Relaxed structures: R3m NiS(02-21) on Pnma GeS(100)

2 cells of NiS(02-21) on 4 of GeS(100), with [1-102] along [011]; the film is strained by +0.4% and −2.8% in the plane and +1.1% along its normal. The learned potential PET-MAD placed the film on the substrate, for up to three pairs of terminations. DFT then relaxed up to 6 Å on each side of the interface, with the rest of the substrate held and the rest of the film rigid, and the same atoms of each slab alone.

The interface (40 Ge, 30 Ni and 70 S atoms), relaxed in r2SCAN+rVV10:
140
Lattice="3.6021 4.4093 0 -7.2042 8.8186 0 0 0 50.4" pbc="T T F"
Ge -0.901 2.646 6.64
Ge -4.503 7.055 6.64
Ge -0.901 7.055 6.64
Ge -4.503 11.464 6.64
S -2.699 4.247 6.951
S 0.903 4.247 6.951
S -6.301 8.656 6.951
S -2.699 8.656 6.951
S -0.897 2.056 8.982
S -4.499 6.465 8.982
S -0.897 6.465 8.982
S -4.499 10.875 8.982
Ge -2.698 4.867 9.283
Ge 0.904 4.867 9.283
Ge -6.3 9.276 9.283
Ge -2.698 9.276 9.283
Ge -0.9 3.83 12.005
Ge 2.702 3.83 12.005
Ge -4.503 8.239 12.005
Ge -0.9 8.239 12.005
S 0.9 2.235 12.3
S -2.702 6.644 12.3
S 0.901 6.644 12.3
S -2.702 11.054 12.3
S -0.901 4.44 14.37
S 2.702 4.44 14.37
S -4.503 8.849 14.37
S -0.9 8.849 14.37
Ge 0.9 1.626 14.665
Ge -2.702 6.035 14.665
Ge 0.9 6.035 14.665
Ge -2.702 10.444 14.665
Ge -0.9 2.784 17.264
Ge -4.503 7.193 17.264
Ge -0.9 7.193 17.264
Ge -4.503 11.602 17.264
S -2.702 4.379 17.56
S 0.9 4.379 17.56
S -6.304 8.788 17.56
S -2.702 8.788 17.56
S -0.9 2.174 19.629
S -4.503 6.584 19.629
S -0.9 6.584 19.629
S -4.503 10.993 19.629
Ge -2.702 4.988 19.925
Ge 0.9 4.988 19.925
Ge -6.304 9.398 19.925
Ge -2.702 9.398 19.925
Ge -0.9 3.83 22.524
Ge 2.702 3.83 22.524
Ge -4.503 8.239 22.524
Ge -0.9 8.239 22.524
S 0.9 2.235 22.819
S -2.702 6.644 22.819
S 0.901 6.644 22.819
S -2.702 11.054 22.819
S -0.901 4.44 24.889
S 2.702 4.44 24.889
S -4.503 8.849 24.889
S -0.9 8.849 24.889
Ge 0.9 1.626 25.184
Ge -2.702 6.035 25.184
Ge 0.9 6.035 25.184
Ge -2.702 10.444 25.184
Ge -0.884 2.707 27.799
Ge -4.519 7.053 27.799
Ge -0.952 7.161 27.779
Ge -4.518 11.432 27.997
S -2.695 4.278 28.134
S 0.928 4.288 28.237
S -2.805 8.656 28.226
S -6.309 8.561 28.296
S -0.841 2.128 30.115
S -4.503 6.26 30.136
S -0.949 6.588 30.126
Ge 0.917 5.214 30.434
S -4.567 10.876 30.372
Ge -2.614 4.803 30.555
Ge -6.199 9.109 30.728
Ge -2.949 9.14 30.694
Ni -4.439 7.484 31.962
Ni 0.949 4.964 32.697
S 2.902 4.228 32.976
S -2.623 6.537 33.029
S -2.003 10.207 33.002
S -0.3 3.346 33.057
Ni -2.263 4.281 33.438
Ni -1.208 8.104 33.541
Ni -4.029 10.921 33.483
Ni 0.628 1.399 33.557
S -4.819 8.928 33.7
S 0.468 6.728 33.845
Ni 1.394 3.451 34.65
Ni -3.971 5.701 34.632
S -2.153 4.833 35.604
S -3.983 11.448 35.646
S 0.243 1.86 35.689
S -1.546 8.548 35.671
Ni -1.898 2.572 35.9
Ni -0.643 6.399 35.906
Ni -6.042 8.567 35.914
Ni -3.673 9.189 35.88
S 0.997 4.923 36.376
S -4.384 7.148 36.359
Ni 0.103 8.334 37.263
Ni -5.299 10.521 37.258
S -1.65 3.006 38.098
S -1.065 6.659 38.111
S -6.468 8.864 38.111
S -3.451 9.62 38.098
Ni -0.137 4.542 38.425
Ni 2.231 5.138 38.412
Ni -3.172 7.342 38.412
Ni -1.938 11.155 38.425
S 1.509 3.117 38.952
S -3.894 5.322 38.952
Ni 0.598 6.516 39.689
Ni -4.805 8.721 39.689
S -0.557 4.868 40.618
S 2.433 5.615 40.608
S -2.97 7.819 40.608
S -2.358 11.482 40.618
Ni 0.334 2.759 40.967
Ni -2.647 5.571 40.967
Ni -1.467 9.373 40.967
Ni -4.448 12.185 40.967
S 0.191 7.968 41.316
S -5.212 10.173 41.316
Ni 1.1 4.69 42.293
Ni -4.303 6.894 42.293
Ni -2.156 3.721 43.118
Ni -0.943 7.543 43.145
Ni -6.346 9.748 43.145
Ni -3.957 10.335 43.118
S -0.096 3.031 43.191
S 2.965 3.793 43.202
S -2.438 5.998 43.202
S -1.897 9.645 43.191
S 0.651 6.269 43.76
S -4.752 8.473 43.76

The strained slab of R3m NiS(02-21) alone (30 Ni and 30 S atoms), relaxed in r2SCAN+rVV10:
60
Lattice="3.6021 4.4093 0 -7.2042 8.8186 0 0 0 25.6" pbc="T T F"
S -2.073 6.234 7.097
S -3.874 12.849 7.097
S 0 3.572 7.681
Ni 1.625 5.038 7.732
Ni -3.778 7.243 7.732
S -1.801 10.187 7.681
Ni 0.59 1.269 8.221
Ni -2.064 4.317 8.172
Ni -1.211 7.883 8.221
Ni -3.865 10.932 8.171
S 0.69 6.756 8.599
S -4.713 8.961 8.599
Ni 1.339 3.353 9.413
Ni -4.064 5.558 9.412
S 0.2 1.769 10.333
S -2.187 4.841 10.311
S -1.601 8.384 10.333
S -3.988 11.455 10.31
Ni -1.895 2.541 10.628
Ni -0.658 6.365 10.628
Ni -6.061 8.57 10.628
Ni -3.696 9.155 10.628
S 0.953 4.875 11.112
S -4.45 7.079 11.112
Ni 0.086 8.315 11.956
Ni -5.318 10.52 11.956
S -1.665 2.992 12.815
S -1.08 6.645 12.828
S -6.483 8.85 12.828
S -3.466 9.606 12.815
Ni -0.152 4.527 13.142
Ni 2.216 5.123 13.129
Ni -3.187 7.328 13.129
Ni -1.953 11.141 13.142
S 1.494 3.103 13.669
S -3.909 5.308 13.669
Ni 0.583 6.502 14.405
Ni -4.82 8.707 14.405
S -0.572 4.854 15.334
S 2.418 5.601 15.324
S -2.985 7.805 15.324
S -2.373 11.467 15.334
Ni 0.319 2.744 15.683
Ni -2.662 5.557 15.683
Ni -1.482 9.358 15.683
Ni -4.463 12.171 15.683
S 0.176 7.954 16.032
S -5.227 10.159 16.032
Ni 1.085 4.676 17.01
Ni -4.318 6.88 17.01
Ni -2.171 3.707 17.834
Ni -3.972 10.321 17.834
S -0.111 3.017 17.908
S 2.95 3.779 17.918
S -2.453 5.984 17.918
Ni -0.958 7.529 17.862
S -1.912 9.631 17.908
Ni -6.361 9.733 17.862
S 0.636 6.255 18.477
S -4.767 8.459 18.477
